Relaxed crystal structures

Sr2NiSi (P63/mmc), relaxed in r2SCAN:
{"group": "P6_3/mmc", "cell": {"a": 4.126, "c": 16.561}, "sites": [["Ni", "2b", 0, 0, 0.25], ["Si", "2c", "1/3", "2/3", 0.25], ["Sr", "4f", "1/3", "2/3", 0.6242]]}

SrNiSi (P63/mmc), relaxed in r2SCAN:
{"group": "P6_3/mmc", "cell": {"a": 3.961, "c": 9.5}, "sites": [["Sr", "2a", 0, 0, 0], ["Ni", "2c", "1/3", "2/3", 0.25], ["Si", "2d", "1/3", "2/3", 0.75]]}

YNi2Si (P63/mmc), relaxed in r2SCAN:
{"group": "P6_3/mmc", "cell": {"a": 3.964, "c": 9.257}, "sites": [["Si", "2a", 0, 0, 0], ["Y", "2c", "1/3", "2/3", 0.25], ["Ni", "4f", "1/3", "2/3", 0.5526]]}

YNi2Ge (P63/mmc), relaxed in r2SCAN:
{"group": "P6_3/mmc", "cell": {"a": 4.059, "c": 9.079}, "sites": [["Ge", "2a", 0, 0, 0], ["Y", "2c", "1/3", "2/3", 0.25], ["Ni", "4f", "1/3", "2/3", 0.5587]]}

LuNi2Si (P63/mmc), relaxed in r2SCAN:
{"group": "P6_3/mmc", "cell": {"a": 3.947, "c": 8.747}, "sites": [["Si", "2a", 0, 0, 0], ["Lu", "2c", "1/3", "2/3", 0.25], ["Ni", "4f", "1/3", "2/3", 0.5651]]}

YNi2Ga (P63/mmc), relaxed in r2SCAN:
{"group": "P6_3/mmc", "cell": {"a": 4.105, "c": 8.945}, "sites": [["Ga", "2a", 0, 0, 0], ["Y", "2c", "1/3", "2/3", 0.25], ["Ni", "4f", "1/3", "2/3", 0.5581]]}

LaNi2Ge (P63/mmc), relaxed in r2SCAN:
{"group": "P6_3/mmc", "cell": {"a": 4.111, "c": 9.869}, "sites": [["Ge", "2a", 0, 0, 0], ["La", "2c", "1/3", "2/3", 0.25], ["Ni", "4f", "1/3", "2/3", 0.5448]]}
